Relaxed surfaces of NiPt (P4/mmm)

Miller indices refer to the conventional cell with roughly a = 2.7 Å, c = 3.6 Å. A slab's termination, or an adsorbate's site, needn't be the most stable one. Unless it was free, the lattice is the bulk crystal's, which may come from another functional.

A (101) slab with O2H added as an adsorbate (HNi16O2Pt16, net moment 22.2 μB), relaxed in r2SCAN with the first 16 atoms held:
35
Lattice="5.4199 4.4839 0 -5.4199 4.4839 0 0 0 20.697" pbc="T T F"
Pt -1.355 2.226 5.875
Pt 1.355 2.226 5.875
Ni -2.71 4.431 5.896
Ni 0 4.431 5.896
Ni 2.71 4.431 5.896
Pt -1.355 6.71 5.875
Pt 1.355 6.71 5.875
Ni 0 8.915 5.896
Ni -2.71 2.847 7.983
Ni 0 2.847 7.983
Ni 2.71 2.847 7.983
Ni 0 7.331 7.983
Pt -4.065 5.094 8.06
Pt -1.355 5.094 8.06
Pt 1.355 5.094 8.06
Pt 4.065 5.094 8.06
Pt -4.065 3.417 10.149
Pt 1.355 3.454 10.148
Ni 0.006 1.213 10.204
Pt -1.341 3.476 10.168
Pt 4.05 3.478 10.171
Ni -2.716 5.697 10.203
Ni -0.007 5.702 10.199
Ni 2.717 5.701 10.199
Pt -1.33 1.84 12.316
Pt 1.356 1.755 12.298
Ni -2.686 4.105 12.316
Pt -1.379 6.324 12.318
Pt 1.358 6.389 12.309
Ni -0.022 8.588 12.315
Ni -0.051 4.08 12.367
Ni 2.76 4.081 12.375
O 1.351 4.606 13.624
O 1.417 4.479 15.109
H 0.621 4.976 15.349

A (101) slab with O2H added as an adsorbate (HNi16O2Pt16, net moment 22.1 μB), relaxed in r2SCAN with the first 16 atoms held:
35
Lattice="5.4199 4.4839 0 -5.4199 4.4839 0 0 0 20.697" pbc="T T F"
Pt -1.355 2.226 5.875
Pt 1.355 2.226 5.875
Ni -2.71 4.431 5.896
Ni 0 4.431 5.896
Ni 2.71 4.431 5.896
Pt -1.355 6.71 5.875
Pt 1.355 6.71 5.875
Ni 0 8.915 5.896
Ni -2.71 2.847 7.983
Ni 0 2.847 7.983
Ni 2.71 2.847 7.983
Ni 0 7.331 7.983
Pt -4.065 5.094 8.06
Pt -1.355 5.094 8.06
Pt 1.355 5.094 8.06
Pt 4.065 5.094 8.06
Pt -4.064 3.445 10.137
Pt 1.355 3.421 10.137
Ni 0.003 1.218 10.208
Pt -1.372 3.476 10.172
Pt 4.081 3.475 10.17
Ni -2.713 5.701 10.209
Ni 0 5.696 10.201
Ni 2.709 5.695 10.198
Pt -1.371 1.834 12.316
Pt 1.354 1.952 12.32
Ni -0.055 4.111 12.318
Ni 2.766 4.11 12.318
Pt 1.357 6.207 12.29
Pt -1.339 6.319 12.312
Ni -2.748 4.085 12.384
Ni 0.042 8.57 12.371
O -4.07 4.093 13.823
O -4.028 5.509 14.433
H 0.495 1.069 14.803
